Relaxed crystal structures

CaSb4Te7 (P-3m1), relaxed in vdW-DF3-opt2:
{"group": "P-3m1", "cell": {"a": 4.34, "c": 23.952}, "sites": [["Ca", "1a", 0, 0, 0], ["Sb", "2d", "1/3", "2/3", 0.1631], ["Sb", "2d", "1/3", "2/3", 0.4179], ["Te", "1b", 0, 0, 0.5], ["Te", "2c", 0, 0, 0.2332], ["Te", "2d", "1/3", "2/3", 0.6532], ["Te", "2d", "1/3", "2/3", 0.9212]]}

Bi4SnTe7 (P-3m1), relaxed in vdW-DF3-opt2:
{"group": "P-3m1", "cell": {"a": 4.43, "c": 24.103}, "sites": [["Bi", "2d", "1/3", "2/3", 0.1624], ["Bi", "2d", "1/3", "2/3", 0.4157], ["Sn", "1a", 0, 0, 0], ["Te", "1b", 0, 0, 0.5], ["Te", "2c", 0, 0, 0.2338], ["Te", "2d", "1/3", "2/3", 0.6561], ["Te", "2d", "1/3", "2/3", 0.9227]]}

PbSb4Te7 (P-3m1), relaxed in vdW-DF3-opt2:
{"group": "P-3m1", "cell": {"a": 4.36, "c": 23.897}, "sites": [["Pb", "1a", 0, 0, 0], ["Sb", "2d", "1/3", "2/3", 0.1663], ["Sb", "2d", "1/3", "2/3", 0.4181], ["Te", "1b", 0, 0, 0.5], ["Te", "2c", 0, 0, 0.2364], ["Te", "2d", "1/3", "2/3", 0.6529], ["Te", "2d", "1/3", "2/3", 0.916]]}

GeAs4Te7 (P-3m1), relaxed in vdW-DF3-opt2:
{"group": "P-3m1", "cell": {"a": 4.109, "c": 22.633}, "sites": [["Ge", "1a", 0, 0, 0], ["As", "2d", "1/3", "2/3", 0.1599], ["As", "2d", "1/3", "2/3", 0.4192], ["Te", "1b", 0, 0, 0.5], ["Te", "2c", 0, 0, 0.2297], ["Te", "2d", "1/3", "2/3", 0.6514], ["Te", "2d", "1/3", "2/3", 0.9223]]}

GeSb4Te7 (P-3m1), relaxed in vdW-DF3-opt2:
{"group": "P-3m1", "cell": {"a": 4.297, "c": 23.594}, "sites": [["Ge", "1a", 0, 0, 0], ["Sb", "2d", "1/3", "2/3", 0.1563], ["Sb", "2d", "1/3", "2/3", 0.4158], ["Te", "1b", 0, 0, 0.5], ["Te", "2c", 0, 0, 0.2292], ["Te", "2d", "1/3", "2/3", 0.6574], ["Te", "2d", "1/3", "2/3", 0.9288]]}

MgSb4Te7 (P-3m1), relaxed in vdW-DF3-opt2:
{"group": "P-3m1", "cell": {"a": 4.308, "c": 23.606}, "sites": [["Mg", "1a", 0, 0, 0], ["Sb", "2d", "1/3", "2/3", 0.1557], ["Sb", "2d", "1/3", "2/3", 0.4161], ["Te", "1b", 0, 0, 0.5], ["Te", "2c", 0, 0, 0.2273], ["Te", "2d", "1/3", "2/3", 0.6566], ["Te", "2d", "1/3", "2/3", 0.9308]]}

CdSb4Te7 (P-3m1), relaxed in vdW-DF3-opt2:
{"group": "P-3m1", "cell": {"a": 4.329, "c": 23.438}, "sites": [["Cd", "1a", 0, 0, 0], ["Sb", "2d", "1/3", "2/3", 0.1571], ["Sb", "2d", "1/3", "2/3", 0.416], ["Te", "1b", 0, 0, 0.5], ["Te", "2c", 0, 0, 0.229], ["Te", "2d", "1/3", "2/3", 0.657], ["Te", "2d", "1/3", "2/3", 0.928]]}

ZnSb4Te7 (P-3m1), relaxed in vdW-DF3-opt2:
{"group": "P-3m1", "cell": {"a": 4.285, "c": 23.343}, "sites": [["Zn", "1a", 0, 0, 0], ["Sb", "2d", "1/3", "2/3", 0.1517], ["Sb", "2d", "1/3", "2/3", 0.4148], ["Te", "1b", 0, 0, 0.5], ["Te", "2c", 0, 0, 0.2249], ["Te", "2d", "1/3", "2/3", 0.6594], ["Te", "2d", "1/3", "2/3", 0.9349]]}
